Relaxed surfaces of MnFeCo2 (P4/mmm)

Miller indices refer to the conventional cell with roughly a = 4.0 Å, c = 2.8 Å. A slab's termination, or an adsorbate's site, needn't be the most stable one. Unless it was free, the lattice is the bulk crystal's, which may come from another functional.

A (100) slab (6 Co, 3 Fe and 3 Mn atoms, net moment 29 μB), relaxed in r2SCAN with the first 4 atoms held:
12
Lattice="2.8383 0 0 0 4.0229 0 0 0 24.3372" pbc="T T F"
Mn 0 0 11.163
Co 1.419 2.011 11.163
Co 1.419 0 13.174
Fe 0 2.011 13.174
Mn 0 0 7.147
Co 1.419 2.011 7.156
Co 1.419 0 9.149
Fe 0 2.011 9.138
Mn 0 0 15.208
Co 1.419 2.011 15.195
Fe 0 2.011 17.125
Co 1.419 0 17.253

A (111) slab (12 Co, 6 Fe and 6 Mn atoms, net moment 58 μB), relaxed in r2SCAN:
24
Lattice="4.9234 0 0 1.6362 4.6435 0 0 0 24.326" pbc="T T F"
Co 4.12 1.133 7.12
Co 2.438 3.509 7.12
Mn 4.901 3.47 7.104
Fe 1.655 1.172 7.245
Co 2.471 0.002 9.142
Co 0.823 2.33 9.142
Mn 3.294 2.332 9.125
Fe 6.556 4.641 9.132
Mn 1.649 1.167 11.16
Co 4.111 1.169 11.151
Co 2.469 3.489 11.151
Fe 4.932 3.491 11.17
Mn 0.017 0.012 13.166
Co 2.478 0.01 13.175
Co 0.833 2.334 13.175
Fe 3.294 2.332 13.156
Fe 1.669 1.182 15.194
Co 4.118 1.177 15.184
Co 2.479 3.493 15.184
Mn 4.931 3.491 15.201
Fe 0.011 0.008 17.081
Co 2.469 0.046 17.206
Co 0.864 2.314 17.206
Mn 3.324 2.353 17.222

A (110) slab (8 Co, 4 Fe and 4 Mn atoms, net moment 40.1 μB), relaxed in r2SCAN with the first 8 atoms held:
16
Lattice="2.8383 0 0 0 5.6892 0 0 0 24.2362" pbc="T T F"
Mn 0 0 9.985
Fe 0 2.845 9.985
Co 1.419 1.422 11.407
Co 1.419 4.267 11.407
Fe 0 0 12.829
Mn 0 2.845 12.829
Co 1.419 1.422 14.252
Co 1.419 4.267 14.252
Mn 0 2.845 7.014
Fe 0 0 7.222
Co 1.419 1.425 8.487
Co 1.419 4.264 8.487
Fe 0 2.845 15.627
Mn 0 0 15.749
Co 1.419 1.65 17.118
Co 1.419 4.04 17.118

A (112) slab (36 Co, 18 Fe and 18 Mn atoms, net moment 178.7 μB), relaxed in r2SCAN:
72
Lattice="5.6892 0 0 0 12.7158 0 0 0 25.7089" pbc="T T F"
Co 1.418 11.741 7.217
Co 4.271 11.741 7.217
Mn 0 1.172 7.683
Mn 0 7.541 7.666
Fe 2.845 1.153 7.867
Fe 2.845 7.727 7.89
Co 1.443 3.113 8.341
Co 4.246 3.113 8.341
Co 1.382 9.575 8.331
Co 4.308 9.575 8.331
Mn 2.845 5.082 8.951
Fe 0 5.052 9.094
Fe 0 11.442 9.102
Mn 2.845 11.405 9.109
Co 1.415 6.976 9.622
Co 4.275 6.976 9.622
Co 1.419 0.609 9.671
Co 4.27 0.609 9.671
Mn 0 2.527 10.262
Fe 2.845 2.542 10.277
Mn 0 8.891 10.279
Fe 2.845 8.901 10.322
Co 1.426 4.438 10.912
Co 4.264 4.438 10.912
Co 1.421 10.791 10.972
Co 4.268 10.791 10.972
Fe 0 6.345 11.594
Mn 2.845 6.339 11.569
Fe 0 12.707 11.607
Mn 2.845 12.71 11.601
Co 1.422 1.901 12.212
Co 4.267 1.901 12.212
Co 1.421 8.248 12.195
Co 4.268 8.248 12.195
Mn 0 3.801 12.854
Fe 2.845 3.801 12.854
Mn 0 10.159 12.854
Fe 2.845 10.159 12.854
Co 1.422 5.701 13.497
Co 4.267 5.701 13.497
Co 1.421 12.07 13.514
Co 4.268 12.07 13.514
Fe 0 1.257 14.115
Mn 2.845 1.263 14.14
Fe 0 7.611 14.102
Mn 2.845 7.608 14.108
Co 1.421 9.527 14.737
Co 4.268 9.527 14.737
Co 1.426 3.165 14.797
Co 4.264 3.165 14.797
Mn 0 5.075 15.447
Fe 2.845 5.06 15.432
Mn 0 11.427 15.43
Fe 2.845 11.417 15.387
Co 1.419 6.993 16.038
Co 4.27 6.993 16.038
Co 1.415 0.626 16.087
Co 4.275 0.626 16.087
Fe 0 2.551 16.615
Fe 0 8.876 16.607
Mn 2.845 8.913 16.6
Mn 2.845 2.52 16.758
Co 1.443 4.49 17.368
Co 4.246 4.49 17.368
Co 1.382 10.743 17.378
Co 4.308 10.743 17.378
Fe 2.845 6.45 17.842
Fe 2.845 12.591 17.819
Mn 0 0.062 18.042
Mn 0 6.43 18.026
Co 1.418 8.577 18.492
Co 4.271 8.577 18.492

A (221) slab (36 Co, 18 Fe and 18 Mn atoms, net moment 178.3 μB), relaxed in r2SCAN:
72
Lattice="5.6892 0 0 0 12.6988 0 0 0 25.7242" pbc="T T F"
Co 1.289 0.953 7.226
Co 4.4 0.953 7.226
Mn 0 5.129 7.658
Mn 2.845 11.546 7.68
Fe 2.845 4.979 7.886
Fe 0 11.506 7.858
Co 1.35 3.135 8.344
Co 4.339 3.135 8.344
Co 1.461 9.587 8.353
Co 4.228 9.587 8.353
Mn 0 7.645 8.972
Mn 2.845 1.287 9.07
Fe 2.845 7.617 9.075
Fe 0 1.274 9.15
Co 1.421 5.717 9.619
Co 4.268 5.717 9.619
Co 1.431 12.074 9.675
Co 4.258 12.074 9.675
Fe 0 3.803 10.298
Mn 2.845 3.794 10.308
Mn 0 10.146 10.28
Fe 2.845 10.162 10.278
Co 1.422 8.244 10.919
Co 4.268 8.244 10.919
Co 1.43 1.901 10.978
Co 4.259 1.901 10.978
Fe 0 6.347 11.581
Mn 2.845 6.338 11.583
Mn 0 12.681 11.607
Fe 2.845 12.685 11.616
Co 1.418 4.437 12.204
Co 4.272 4.437 12.204
Co 1.421 10.777 12.222
Co 4.268 10.777 12.222
Mn 0 2.526 12.862
Fe 2.845 2.526 12.862
Fe 0 8.875 12.862
Mn 2.845 8.875 12.862
Co 1.418 0.615 13.52
Co 4.272 0.615 13.52
Co 1.421 6.974 13.502
Co 4.268 6.974 13.502
Mn 0 5.069 14.117
Fe 2.845 5.066 14.108
Fe 0 11.404 14.143
Mn 2.845 11.413 14.141
Co 1.43 3.151 14.746
Co 4.259 3.151 14.746
Co 1.422 9.507 14.805
Co 4.268 9.507 14.805
Fe 0 1.249 15.427
Mn 2.845 1.258 15.416
Mn 0 7.604 15.444
Fe 2.845 7.589 15.446
Co 1.431 5.676 16.049
Co 4.258 5.676 16.049
Co 1.421 12.033 16.105
Co 4.268 12.033 16.105
Fe 0 3.778 16.574
Fe 2.845 10.134 16.649
Mn 2.845 3.765 16.654
Mn 0 10.106 16.752
Co 1.35 1.917 17.381
Co 4.339 1.917 17.381
Co 1.461 8.164 17.371
Co 4.228 8.164 17.371
Fe 2.845 0.073 17.838
Fe 0 6.245 17.866
Mn 2.845 6.204 18.045
Mn 0 12.622 18.066
Co 1.289 4.099 18.498
Co 4.4 4.099 18.498

A (310) slab (18 Co, 9 Fe and 9 Mn atoms, net moment 88.7 μB), relaxed in r2SCAN with the first 14 atoms held:
36
Lattice="2.8383 0 0 0 12.7215 0 0 0 25.7294" pbc="T T F"
Co 1.419 5.725 10.956
Co 1.419 12.085 10.956
Fe 0 3.816 11.593
Mn 0 10.177 11.593
Co 1.419 1.908 12.229
Co 1.419 8.269 12.229
Fe 0 0 12.865
Mn 0 6.361 12.865
Co 1.419 4.453 13.501
Co 1.419 10.813 13.501
Mn 0 2.544 14.137
Fe 0 8.905 14.137
Co 1.419 0.636 14.773
Co 1.419 6.997 14.773
Co 1.419 11.242 7.23
Mn 0 9.052 7.697
Fe 0 2.491 7.863
Co 1.419 0.621 8.353
Co 1.419 7.074 8.376
Mn 0 5.097 9.012
Fe 0 11.469 9.112
Co 1.419 3.178 9.643
Co 1.419 9.565 9.648
Mn 0 1.264 10.324
Fe 0 7.635 10.281
Fe 0 5.096 15.45
Mn 0 11.454 15.435
Co 1.419 9.543 16.028
Co 1.419 3.152 16.093
Fe 0 1.241 16.643
Mn 0 7.63 16.678
Co 1.419 5.76 17.361
Co 1.419 12.076 17.381
Fe 0 10.117 17.885
Mn 0 3.762 17.981
Co 1.419 8.28 18.523

A (100) slab (24 Co, 12 Fe and 12 Mn atoms, net moment 119.3 μB), relaxed in r2SCAN:
48
Lattice="2.8383 0 0 0 16.0916 0 0 0 26.3487" pbc="T T F"
Co 1.419 2.016 7.116
Mn 0 4.144 7.126
Mn 0 16.011 7.137
Co 1.419 6.356 7.383
Fe 0 2.007 9.106
Co 1.419 4.027 9.138
Co 1.419 8.03 9.074
Co 1.419 12.031 9.062
Co 1.419 16.054 9.104
Fe 0 6.016 9.247
Fe 0 10.041 9.193
Fe 0 14.054 9.171
Co 1.419 1.996 11.139
Co 1.419 10.038 11.142
Mn 0 12.042 11.11
Co 1.419 14.061 11.117
Mn 0 3.999 11.185
Co 1.419 6.015 11.212
Mn 0 8.027 11.158
Mn 0 16.089 11.15
Co 1.419 12.048 13.144
Fe 0 14.061 13.14
Fe 0 1.995 13.167
Co 1.419 4.003 13.204
Fe 0 6.015 13.208
Co 1.419 8.029 13.182
Fe 0 10.04 13.182
Co 1.419 16.075 13.166
Co 1.419 14.06 15.137
Co 1.419 1.992 15.207
Mn 0 3.996 15.239
Co 1.419 6.015 15.232
Mn 0 8.043 15.199
Co 1.419 10.042 15.21
Mn 0 12.045 15.164
Mn 0 16.073 15.191
Fe 0 14.062 17.102
Fe 0 1.995 17.156
Fe 0 6.009 17.178
Co 1.419 8.008 17.245
Fe 0 10.053 17.243
Co 1.419 12.073 17.211
Co 1.419 3.986 17.287
Co 1.419 16.076 17.274
Co 1.419 14.402 18.966
Mn 0 7.965 19.212
Co 1.419 10.062 19.233
Mn 0 12.19 19.223
